Relaxed structures: R-3m GeSb2Te4(0001) on Pnma GeSe(001)

5 cells of GeSb2Te4(0001) on 2 of GeSe(001), with [10-10] along [010]; the film is strained by +2.6% and +2.4% in the plane and −2.9% along its normal. The learned potential PET-MAD placed the film on the substrate, for up to three pairs of terminations. DFT then relaxed up to 6 Å on each side of the interface, with the rest of the substrate held and the rest of the film rigid, and the same atoms of each slab alone.

The strained slab of R-3m GeSb2Te4(0001) alone (10 Ge, 20 Sb and 40 Te atoms), relaxed in r2SCAN+rVV10:
70
Lattice="-7.5709 0 0 -3.7854 -10.9043 0 0 0 38.4" pbc="T T F"
Te -6.574 -9.943 7.28
Te -2.788 -7.762 7.28
Te -6.574 -5.581 7.28
Te -2.788 -3.4 7.28
Te -6.574 -1.219 7.28
Sb -4.052 -9.935 8.929
Sb -7.837 -7.754 8.929
Sb -4.052 -5.573 8.929
Sb -7.837 -3.392 8.929
Sb -4.052 -1.211 8.929
Te -9.1 -9.941 10.897
Te -5.315 -7.76 10.897
Te -9.1 -5.58 10.897
Te -5.315 -3.399 10.897
Te -1.529 -1.218 10.897
Ge -6.581 -9.938 12.524
Ge -2.796 -7.757 12.524
Ge -6.581 -5.577 12.524
Ge -2.796 -3.396 12.524
Ge -6.581 -1.215 12.524
Te -4.056 -9.944 14.178
Te -7.841 -7.763 14.178
Te -4.056 -5.582 14.178
Te -7.841 -3.401 14.178
Te -4.056 -1.22 14.178
Sb -9.106 -9.942 16.136
Sb -5.32 -7.761 16.136
Sb -9.106 -5.58 16.136
Sb -5.321 -3.399 16.136
Sb -1.535 -1.218 16.136
Te -6.58 -9.944 17.784
Te -2.795 -7.763 17.784
Te -6.58 -5.582 17.784
Te -2.795 -3.402 17.784
Te -6.58 -1.221 17.784
Te -4.053 -9.942 20.605
Te -7.839 -7.761 20.605
Te -4.053 -5.58 20.605
Te -7.839 -3.399 20.605
Te -4.053 -1.219 20.605
Sb -9.102 -9.937 22.255
Sb -5.317 -7.756 22.255
Sb -9.102 -5.575 22.255
Sb -5.317 -3.394 22.255
Sb -1.531 -1.214 22.255
Te -6.579 -9.943 24.213
Te -2.793 -7.762 24.213
Te -6.579 -5.581 24.213
Te -2.793 -3.4 24.213
Te -6.579 -1.219 24.213
Ge -4.058 -9.938 25.873
Ge -7.843 -7.757 25.873
Ge -4.058 -5.577 25.873
Ge -7.843 -3.396 25.873
Ge -4.058 -1.215 25.873
Te -9.104 -9.941 27.499
Te -5.319 -7.76 27.499
Te -9.104 -5.579 27.499
Te -5.319 -3.398 27.499
Te -1.533 -1.218 27.499
Sb -6.581 -9.94 29.47
Sb -2.795 -7.759 29.47
Sb -6.581 -5.578 29.47
Sb -2.795 -3.397 29.47
Sb -6.581 -1.216 29.47
Te -4.058 -9.943 31.12
Te -7.844 -7.763 31.12
Te -4.058 -5.582 31.12
Te -7.844 -3.401 31.12
Te -4.058 -1.22 31.12
